Relaxed structures: I-42m Cu2CdGeTe4(103) on Cmc21 K2Se3(110)

2 cells of Cu2CdGeTe4(103) on 3 of K2Se3(110), with [010] along [1-10]; the film is strained by +4.5% and +3.4% in the plane and −3.4% along its normal. The learned potential PET-MAD placed the film on the substrate, for up to three pairs of terminations. DFT then relaxed up to 6 Å on each side of the interface, with the rest of the substrate held and the rest of the film rigid, and the same atoms of each slab alone.

The interface (14 Cd, 28 Cu, 14 Ge, 48 K, 72 Se and 56 Te atoms), relaxed in r2SCAN+rVV10:
232
Lattice="6.4322 0 0 0 22.7348 0 0 0 60.48" pbc="T T F"
Se 2.405 0.723 6.736
Se 2.405 8.301 6.736
Se 2.405 15.879 6.736
K 5.591 0.115 6.97
K 5.591 7.693 6.97
K 5.591 15.271 6.97
Se 1.256 2.325 8.044
Se 1.256 9.903 8.044
Se 1.256 17.481 8.044
Se 5.319 4.904 8.82
Se 5.319 12.482 8.82
Se 5.319 20.06 8.82
K 2.054 5.759 8.86
K 2.054 13.337 8.86
K 2.054 20.916 8.86
Se 0.538 1.137 9.987
K 3.794 2.065 10.001
Se 0.538 8.716 9.987
K 3.794 9.643 10.001
Se 0.538 16.294 9.987
K 3.794 17.221 10.001
Se 4.733 6.288 10.681
Se 4.733 13.866 10.681
Se 4.733 21.444 10.681
Se 3.177 4.923 11.904
Se 3.177 12.501 11.904
Se 3.177 20.079 11.904
K 0.004 3.771 11.984
K 0.004 11.349 11.984
K 0.004 18.927 11.984
K 1.389 7.56 13.004
K 1.389 15.138 13.004
K 1.389 22.717 13.004
Se 4.647 1.134 13.085
Se 4.647 8.712 13.085
Se 4.647 16.29 13.085
Se 3.113 2.54 14.273
Se 3.113 10.118 14.273
Se 3.113 17.697 14.273
Se 0.87 4.923 15.039
K 4.041 5.898 14.956
Se 0.87 12.501 15.039
K 4.041 13.476 14.956
Se 0.87 20.079 15.039
K 4.041 21.055 14.956
Se 2.434 1.134 16.091
Se 2.434 8.712 16.091
Se 2.434 16.29 16.091
K 5.696 2.109 16.174
K 5.696 9.687 16.174
K 5.696 17.265 16.174
Se 0.191 6.329 16.857
Se 0.191 13.908 16.857
Se 0.191 21.486 16.857
Se 5.089 4.923 18.045
Se 5.089 12.501 18.045
Se 5.089 20.079 18.045
K 1.916 3.771 18.126
K 1.916 11.349 18.126
K 1.916 18.927 18.126
K 3.301 7.56 19.145
K 3.301 15.138 19.145
K 3.301 22.717 19.145
Se 0.127 1.134 19.226
Se 0.127 8.712 19.226
Se 0.127 16.29 19.226
Se 5.025 2.54 20.415
Se 5.025 10.118 20.415
Se 5.025 17.697 20.415
K 5.953 5.898 21.097
K 5.953 13.476 21.097
K 5.953 21.055 21.097
Se 2.782 4.923 21.18
Se 2.782 12.501 21.18
Se 2.782 20.079 21.18
Se 4.347 1.134 22.233
Se 4.347 8.712 22.233
Se 4.347 16.29 22.233
K 1.175 2.109 22.315
K 1.175 9.687 22.315
K 1.175 17.265 22.315
Se 2.103 6.329 22.998
Se 2.103 13.908 22.998
Se 2.103 21.486 22.998
Se 0.569 4.923 24.186
Se 0.569 12.501 24.186
Se 0.569 20.079 24.186
K 3.828 3.771 24.267
K 3.828 11.349 24.267
K 3.828 18.927 24.267
K 5.238 7.533 25.248
Se 2.04 8.727 25.321
K 5.15 15.163 25.262
K 5.233 22.73 25.343
Se 2.055 1.122 25.447
Se 1.94 16.284 25.42
Se 0.498 10.122 26.509
Se 0.369 17.665 26.63
Se 0.519 2.515 26.654
K 1.473 5.87 27.218
K 1.323 13.532 27.231
Se 4.688 4.859 27.27
Se 4.502 12.515 27.309
Se 4.627 20.022 27.265
K 1.378 20.988 27.355
Se 6.312 8.677 28.311
K 3.105 9.378 28.35
Se 6.294 1.115 28.476
Se 6.204 16.241 28.473
K 3.028 17.095 28.476
K 3.095 1.956 28.678
Se 4.19 6.349 29.055
Se 3.914 13.735 29.236
Se 4.013 21.231 29.212
K 6.095 11.499 29.974
K 6.159 3.988 30.187
Se 2.594 5.245 30.381
Se 2.914 11.815 30.441
Se 2.683 19.655 30.392
K 5.93 18.97 30.666
Te 0.643 14.507 31.763
Te 3.741 2.934 32.15
Ge 1.949 12.457 32.595
Te 0.635 10.186 32.875
Te 3.932 21.525 32.924
Te 0.371 6.092 33.368
Te 3.606 17.295 33.397
Ge 4.776 1.107 33.721
Cu 1.796 8.14 33.769
Cd 5.325 15.07 33.911
Cu 4.878 19.415 33.92
Cd 2.047 3.991 34.119
Te 0.803 1.337 34.401
Te 3.727 12.708 34.491
Cu 5.349 10.706 34.731
Cu 2.172 21.895 34.764
Te 0.698 19.791 34.929
Te 3.925 8.533 34.99
Ge 5.345 6.342 35.547
Ge 2.141 17.622 35.549
Cu 5.4 1.865 36.185
Te 3.956 4.164 36.218
Te 0.642 15.505 36.156
Cu 2.104 13.361 36.396
Te 0.459 11.37 36.688
Te 3.696 22.655 36.722
Cd 5.372 20.316 37.129
Cd 2.088 9.023 37.153
Te 0.428 6.716 37.679
Te 3.645 18.083 37.679
Cu 2.078 4.711 37.968
Cu 5.294 16.078 37.968
Te 0.645 2.538 38.219
Te 3.861 13.905 38.219
Ge 2.106 0.354 38.784
Ge 5.322 11.722 38.784
Te 3.849 9.555 39.364
Te 0.633 20.923 39.364
Cu 5.294 7.388 39.623
Cu 2.078 18.755 39.623
Te 3.658 5.375 39.901
Te 0.442 16.742 39.901
Cd 5.277 3.027 40.401
Cd 2.061 14.395 40.401
Te 3.645 0.691 40.908
Te 0.428 12.059 40.908
Cu 2.078 10.054 41.197
Cu 5.294 21.421 41.197
Te 0.645 7.881 41.448
Te 3.861 19.248 41.448
Ge 2.106 5.698 42.013
Ge 5.322 17.065 42.013
Te 0.633 3.531 42.593
Te 3.849 14.899 42.593
Cu 2.078 1.363 42.851
Cu 5.294 12.731 42.851
Te 3.658 10.718 43.13
Te 0.442 22.085 43.13
Cd 5.277 8.37 43.63
Cd 2.061 19.738 43.63
Te 3.645 6.035 44.137
Te 0.428 17.402 44.137
Cu 5.294 4.03 44.426
Cu 2.078 15.397 44.426
Te 3.861 1.857 44.676
Te 0.645 13.224 44.676
Ge 2.106 11.041 45.242
Ge 5.322 22.408 45.242
Te 0.633 8.874 45.822
Te 3.849 20.242 45.822
Cu 2.078 6.707 46.08
Cu 5.294 18.074 46.08
Te 0.442 4.694 46.359
Te 3.658 16.061 46.359
Cd 2.061 2.346 46.859
Cd 5.277 13.714 46.859
Te 0.428 0.011 47.366
Te 3.645 11.378 47.366
Cu 5.294 9.373 47.655
Cu 2.078 20.74 47.655
Te 3.861 7.2 47.906
Te 0.645 18.567 47.906
Ge 5.322 5.017 48.471
Ge 2.106 16.384 48.471
Te 3.834 2.883 49.027
Te 0.618 14.251 49.027
Cu 5.313 0.755 49.323
Cu 2.097 12.122 49.323
Te 0.43 10.125 49.569
Te 3.646 21.492 49.569
Cd 2.041 7.769 50.08
Cd 5.257 19.137 50.08
Te 0.497 5.377 50.557
Te 3.713 16.744 50.557
Cu 2.24 3.427 51.015
Cu 5.456 14.794 51.015
Te 0.643 1.325 51.138
Te 3.859 12.693 51.138
Ge 5.241 10.455 51.639
Ge 2.025 21.823 51.639
Cu 4.879 5.652 51.986
Cu 1.663 17.019 51.986
Te 3.99 8.163 52.214
Te 0.773 19.53 52.214
Cd 4.649 1.889 52.587
Cd 1.433 13.257 52.587
Cu 2.014 9.409 52.91
Cu 5.23 20.776 52.91
Te 3.308 4.211 53.212
Te 0.092 15.579 53.212
Te 0.274 10.905 53.747
Te 3.49 22.273 53.747

The strained slab of I-42m Cu2CdGeTe4(103) alone (14 Cd, 28 Cu, 14 Ge and 56 Te atoms), relaxed in r2SCAN+rVV10:
112
Lattice="6.4322 0 0 0 22.7348 0 0 0 35.84" pbc="T T F"
Te 3.886 2.951 6.997
Te 0.669 14.32 6.995
Te 0.561 10.078 7.897
Te 3.777 21.444 7.896
Ge 4.882 0.982 8.116
Ge 1.666 12.351 8.116
Te 0.391 5.983 8.487
Te 3.606 17.35 8.486
Cu 1.722 8.094 8.924
Cu 4.939 19.461 8.923
Cd 2.047 3.748 9.04
Cd 5.263 15.116 9.039
Te 0.544 1.246 9.566
Te 3.76 12.614 9.565
Cu 2.161 21.955 9.85
Cu 5.377 10.589 9.85
Te 3.913 8.459 10.066
Te 0.697 19.825 10.066
Ge 5.359 6.278 10.636
Ge 2.143 17.645 10.636
Te 3.876 4.138 11.244
Te 0.659 15.506 11.244
Cu 5.343 1.981 11.462
Cu 2.126 13.349 11.461
Te 0.466 11.35 11.792
Te 3.682 22.717 11.792
Cd 2.113 9 12.236
Cd 5.329 20.367 12.236
Te 0.434 6.717 12.77
Te 3.651 18.085 12.77
Cu 2.084 4.712 13.06
Cu 5.3 16.08 13.06
Te 0.651 2.539 13.31
Te 3.867 13.906 13.31
Ge 2.112 0.356 13.876
Ge 5.328 11.723 13.876
Te 3.855 9.557 14.456
Te 0.639 20.924 14.456
Cu 5.3 7.389 14.714
Cu 2.084 18.757 14.714
Te 3.664 5.376 14.993
Te 0.448 16.744 14.993
Cd 5.282 3.029 15.493
Cd 2.066 14.396 15.493
Te 3.651 0.693 15.999
Te 0.434 12.06 15.999
Cu 2.084 10.056 16.289
Cu 5.3 21.423 16.289
Te 0.651 7.882 16.539
Te 3.867 19.25 16.539
Ge 2.112 5.699 17.105
Ge 5.328 17.067 17.105
Te 0.639 3.533 17.685
Te 3.855 14.9 17.685
Cu 2.084 1.365 17.943
Cu 5.3 12.732 17.943
Te 3.664 10.72 18.222
Te 0.448 22.087 18.222
Cd 5.282 8.372 18.722
Cd 2.066 19.739 18.722
Te 3.651 6.036 19.228
Te 0.434 17.404 19.228
Cu 5.3 4.031 19.518
Cu 2.084 15.399 19.518
Te 3.867 1.858 19.768
Te 0.651 13.226 19.768
Ge 2.112 11.042 20.334
Ge 5.328 22.41 20.334
Te 0.639 8.876 20.914
Te 3.855 20.243 20.914
Cu 2.084 6.708 21.172
Cu 5.3 18.076 21.172
Te 0.448 4.695 21.451
Te 3.664 16.063 21.451
Cd 2.066 2.348 21.951
Cd 5.282 13.715 21.951
Te 0.434 0.012 22.457
Te 3.651 11.379 22.457
Cu 5.3 9.374 22.747
Cu 2.084 20.742 22.747
Te 3.867 7.201 22.997
Te 0.651 18.569 22.997
Ge 5.328 5.018 23.563
Ge 2.112 16.386 23.563
Te 3.84 2.885 24.118
Te 0.624 14.252 24.118
Cu 5.319 0.756 24.414
Cu 2.102 12.123 24.414
Te 0.435 10.127 24.661
Te 3.652 21.494 24.661
Cd 2.046 7.771 25.172
Cd 5.263 19.138 25.172
Te 0.503 5.379 25.648
Te 3.719 16.746 25.648
Cu 2.246 3.428 26.106
Cu 5.462 14.796 26.106
Te 0.649 1.327 26.23
Te 3.865 12.694 26.23
Ge 5.247 10.457 26.731
Ge 2.031 21.824 26.731
Cu 4.885 5.653 27.077
Cu 1.669 17.021 27.077
Te 3.996 8.164 27.306
Te 0.779 19.532 27.306
Cd 4.655 1.891 27.679
Cd 1.439 13.258 27.679
Cu 2.02 9.41 28.002
Cu 5.236 20.777 28.002
Te 3.313 4.213 28.304
Te 0.097 15.58 28.304
Te 0.28 10.907 28.839
Te 3.496 22.274 28.839

The interface (14 Cd, 28 Cu, 14 Ge, 48 K, 72 Se and 56 Te atoms), relaxed in r2SCAN+rVV10:
232
Lattice="6.4322 0 0 0 22.7348 0 0 0 60.48" pbc="T T F"
Se 2.405 0.723 6.533
Se 2.405 8.301 6.533
Se 2.405 15.879 6.533
K 5.591 0.115 6.767
K 5.591 7.693 6.767
K 5.591 15.271 6.767
Se 1.256 2.325 7.841
Se 1.256 9.903 7.841
Se 1.256 17.481 7.841
Se 5.319 4.904 8.617
Se 5.319 12.482 8.617
Se 5.319 20.06 8.617
K 2.054 5.759 8.657
K 2.054 13.337 8.657
K 2.054 20.916 8.657
Se 0.538 1.137 9.784
K 3.794 2.065 9.797
Se 0.538 8.716 9.784
K 3.794 9.643 9.797
Se 0.538 16.294 9.784
K 3.794 17.221 9.797
Se 4.733 6.288 10.478
Se 4.733 13.866 10.478
Se 4.733 21.444 10.478
Se 3.177 4.923 11.7
Se 3.177 12.501 11.7
Se 3.177 20.079 11.7
K 0.004 3.771 11.781
K 0.004 11.349 11.781
K 0.004 18.927 11.781
K 1.389 7.56 12.801
K 1.389 15.138 12.801
K 1.389 22.717 12.801
Se 4.647 1.134 12.882
Se 4.647 8.712 12.882
Se 4.647 16.29 12.882
Se 3.113 2.54 14.07
Se 3.113 10.118 14.07
Se 3.113 17.697 14.07
Se 0.87 4.923 14.835
K 4.041 5.898 14.753
Se 0.87 12.501 14.835
K 4.041 13.476 14.753
Se 0.87 20.079 14.835
K 4.041 21.055 14.753
Se 2.434 1.134 15.888
Se 2.434 8.712 15.888
Se 2.434 16.29 15.888
K 5.696 2.109 15.971
K 5.696 9.687 15.971
K 5.696 17.265 15.971
Se 0.191 6.329 16.653
Se 0.191 13.908 16.653
Se 0.191 21.486 16.653
Se 5.089 4.923 17.842
Se 5.089 12.501 17.842
Se 5.089 20.079 17.842
K 1.916 3.771 17.923
K 1.916 11.349 17.923
K 1.916 18.927 17.923
K 3.301 7.56 18.942
K 3.301 15.138 18.942
K 3.301 22.717 18.942
Se 0.127 1.134 19.023
Se 0.127 8.712 19.023
Se 0.127 16.29 19.023
Se 5.025 2.54 20.211
Se 5.025 10.118 20.211
Se 5.025 17.697 20.211
K 5.953 5.898 20.894
K 5.953 13.476 20.894
K 5.953 21.055 20.894
Se 2.782 4.923 20.977
Se 2.782 12.501 20.977
Se 2.782 20.079 20.977
Se 4.347 1.134 22.029
Se 4.347 8.712 22.029
Se 4.347 16.29 22.029
K 1.175 2.109 22.112
K 1.175 9.687 22.112
K 1.175 17.265 22.112
Se 2.103 6.329 22.795
Se 2.103 13.908 22.795
Se 2.103 21.486 22.795
Se 0.569 4.923 23.983
Se 0.569 12.501 23.983
Se 0.569 20.079 23.983
K 3.828 3.771 24.064
K 3.828 11.349 24.064
K 3.828 18.927 24.064
K 5.25 15.14 25.037
K 5.183 7.652 25.086
Se 2.061 16.308 25.122
K 5.146 22.628 25.052
Se 2.008 1.113 25.213
Se 1.998 8.737 25.251
Se 0.372 2.431 26.342
Se 0.511 17.722 26.283
Se 0.48 10.159 26.465
Se 4.371 5.049 27.037
Se 4.741 12.464 27.013
K 1.505 13.494 27.037
K 1.215 5.982 27.057
K 1.404 20.934 27.117
Se 4.594 19.985 27.194
Se 6.084 0.908 28.059
Se 6.292 16.25 28.055
K 3.082 17.1 28.214
Se 6.282 8.787 28.327
K 2.84 1.706 28.434
K 3.095 9.65 28.408
Se 4.253 13.995 28.749
Se 3.819 6.24 29.003
Se 4.055 21.17 29.193
K 5.673 3.626 29.521
Se 2.193 4.757 30.049
K 6.109 11.652 30.201
K 6.013 18.764 30.161
Se 2.986 12.595 30.279
Se 2.652 19.586 30.375
Cu 1.331 5.814 31.905
Te 1.787 16.229 32.037
Cu 3.36 18.222 32.139
Te 5.442 4.856 32.418
Te 5.017 0.088 32.598
Cd 3.061 13.725 32.77
Te 1.635 11.282 33.006
Cd 6.3 2.369 33.433
Te 2.286 7.379 33.641
Te 5.32 18.779 33.635
Cu 6.416 21.093 33.741
Cu 3.3 9.68 33.913
Ge 0.302 16.549 34.171
Ge 3.692 5.221 34.302
Te 5.259 14.333 34.592
Cu 3.814 0.764 34.777
Te 2.329 2.935 34.768
Cu 0.411 12.317 35.017
Te 1.973 21.616 35.232
Te 5.275 10.254 35.337
Cd 0.389 7.85 35.779
Cd 3.485 19.254 35.838
Te 1.902 16.872 36.272
Te 5.238 5.517 36.39
Cu 0.456 3.469 36.525
Cu 3.638 14.926 36.533
Te 5.364 1.357 36.802
Te 2.167 12.788 36.852
Ge 3.625 10.595 37.385
Ge 0.409 21.962 37.385
Te 2.152 8.428 37.965
Te 5.368 19.795 37.965
Cu 3.598 6.26 38.223
Cu 0.382 17.628 38.223
Te 1.962 4.247 38.502
Te 5.178 15.615 38.502
Cd 3.58 1.9 39.002
Cd 0.364 13.267 39.002
Te 5.164 10.931 39.508
Te 1.948 22.299 39.508
Cu 0.382 8.927 39.798
Cu 3.598 20.294 39.798
Te 5.381 6.753 40.048
Te 2.165 18.121 40.048
Ge 0.409 4.57 40.614
Ge 3.625 15.938 40.614
Te 5.368 2.404 41.194
Te 2.152 13.771 41.194
Cu 0.382 0.236 41.452
Cu 3.598 11.604 41.452
Te 1.962 9.591 41.731
Te 5.178 20.958 41.731
Cd 3.58 7.243 42.231
Cd 0.364 18.61 42.231
Te 1.948 4.907 42.737
Te 5.164 16.275 42.737
Cu 3.598 2.902 43.027
Cu 0.382 14.27 43.027
Te 2.165 0.729 43.277
Te 5.381 12.097 43.277
Ge 0.409 9.913 43.843
Ge 3.625 21.281 43.843
Te 5.368 7.747 44.423
Te 2.152 19.114 44.423
Cu 0.382 5.579 44.681
Cu 3.598 16.947 44.681
Te 5.178 3.566 44.959
Te 1.962 14.934 44.959
Cd 0.364 1.219 45.46
Cd 3.58 12.586 45.46
Te 1.948 10.251 45.966
Te 5.164 21.618 45.966
Cu 3.598 8.246 46.255
Cu 0.382 19.613 46.255
Te 2.165 6.072 46.506
Te 5.381 17.44 46.506
Ge 3.625 3.889 47.072
Ge 0.409 15.257 47.072
Te 2.152 1.723 47.652
Te 5.368 13.09 47.652
Cu 0.382 10.922 47.91
Cu 3.598 22.29 47.91
Te 5.178 8.91 48.188
Te 1.962 20.277 48.188
Cd 0.364 6.562 48.689
Cd 3.58 17.93 48.689
Te 5.162 4.253 49.183
Te 1.946 15.62 49.183
Cu 0.402 2.268 49.513
Cu 3.618 13.636 49.513
Te 5.375 0.114 49.723
Te 2.159 11.482 49.723
Ge 3.628 9.328 50.295
Ge 0.412 20.695 50.295
Te 2.18 7.153 50.857
Te 5.396 18.52 50.857
Cu 3.659 5.038 51.137
Cu 0.443 16.405 51.137
Te 2.054 3 51.402
Te 5.27 14.368 51.402
Cd 3.531 0.488 51.927
Cd 0.315 11.856 51.927
Cu 6.43 7.543 52.021
Cu 3.214 18.911 52.021
Te 5.06 9.627 52.462
Te 1.844 20.994 52.462
Ge 6.344 3.261 52.793
Ge 3.128 14.629 52.793
Te 5.286 5.549 53.092
Te 2.07 16.916 53.092
Te 5.402 1.286 53.957
Te 2.186 12.653 53.957

The strained slab of I-42m Cu2CdGeTe4(103) alone (14 Cd, 28 Cu, 14 Ge and 56 Te atoms), relaxed in r2SCAN+rVV10:
112
Lattice="6.4322 0 0 0 22.7348 0 0 0 35.84" pbc="T T F"
Te 5.068 4.74 6.992
Te 1.852 16.107 6.992
Te 4.896 0.081 7.555
Te 1.68 11.448 7.555
Cu 0.35 6.253 7.824
Cu 3.566 17.621 7.824
Cd 6.221 2.398 8.161
Cd 3.005 13.766 8.161
Te 2.326 7.49 8.502
Te 5.542 18.858 8.502
Cu 3.22 9.941 8.749
Cu 0.004 21.308 8.749
Ge 3.57 5.181 9.092
Ge 0.354 16.548 9.092
Te 2.186 2.942 9.616
Te 5.402 14.309 9.616
Cu 3.778 0.84 9.733
Cu 0.562 12.207 9.733
Te 5.258 10.265 10.173
Te 2.042 21.632 10.173
Cd 0.378 7.86 10.643
Cd 3.594 19.227 10.643
Te 5.175 5.513 11.178
Te 1.959 16.88 11.178
Cu 0.419 3.525 11.428
Cu 3.635 14.893 11.428
Te 5.376 1.385 11.711
Te 2.16 12.753 11.711
Ge 3.636 10.598 12.262
Ge 0.42 21.965 12.262
Te 2.163 8.431 12.842
Te 5.379 19.798 12.842
Cu 3.608 6.263 13.1
Cu 0.392 17.631 13.1
Te 1.972 4.25 13.379
Te 5.188 15.618 13.379
Cd 3.591 1.903 13.879
Cd 0.374 13.27 13.879
Te 5.175 10.935 14.385
Te 1.959 22.302 14.385
Cu 0.392 8.93 14.675
Cu 3.608 20.297 14.675
Te 5.391 6.756 14.925
Te 2.175 18.124 14.925
Ge 0.42 4.573 15.491
Ge 3.636 15.941 15.491
Te 5.379 2.407 16.071
Te 2.163 13.774 16.071
Cu 0.392 0.239 16.329
Cu 3.608 11.607 16.329
Te 1.972 9.594 16.608
Te 5.188 20.961 16.608
Cd 3.591 7.246 17.108
Cd 0.374 18.614 17.108
Te 1.959 4.91 17.614
Te 5.175 16.278 17.614
Cu 3.608 2.905 17.904
Cu 0.392 14.273 17.904
Te 2.175 0.732 18.154
Te 5.391 12.1 18.154
Ge 0.42 9.917 18.72
Ge 3.636 21.284 18.72
Te 5.379 7.75 19.3
Te 2.163 19.117 19.3
Cu 0.392 5.582 19.558
Cu 3.608 16.95 19.558
Te 5.188 3.57 19.837
Te 1.972 14.937 19.837
Cd 0.374 1.222 20.337
Cd 3.591 12.589 20.337
Te 1.959 10.254 20.843
Te 5.175 21.621 20.843
Cu 3.608 8.249 21.133
Cu 0.392 19.616 21.133
Te 2.175 6.075 21.383
Te 5.391 17.443 21.383
Ge 3.636 3.892 21.949
Ge 0.42 15.26 21.949
Te 2.163 1.726 22.529
Te 5.379 13.093 22.529
Cu 0.392 10.926 22.787
Cu 3.608 22.293 22.787
Te 5.188 8.913 23.066
Te 1.972 20.28 23.066
Cd 0.374 6.565 23.566
Cd 3.591 17.933 23.566
Te 5.173 4.256 24.06
Te 1.957 15.623 24.06
Cu 0.413 2.272 24.39
Cu 3.629 13.639 24.39
Te 5.386 0.118 24.6
Te 2.169 11.485 24.6
Ge 3.638 9.331 25.172
Ge 0.422 20.698 25.172
Te 2.19 7.156 25.734
Te 5.406 18.523 25.734
Cu 3.67 5.041 26.014
Cu 0.454 16.408 26.014
Te 2.064 3.003 26.279
Te 5.28 14.371 26.279
Cd 3.542 0.491 26.804
Cd 0.325 11.859 26.804
Cu 0.008 7.546 26.898
Cu 3.224 18.914 26.898
Te 5.071 9.63 27.339
Te 1.855 20.997 27.339
Ge 6.354 3.265 27.67
Ge 3.138 14.632 27.67
Te 5.296 5.552 27.97
Te 2.08 16.919 27.97
Te 5.412 1.289 28.834
Te 2.196 12.656 28.834
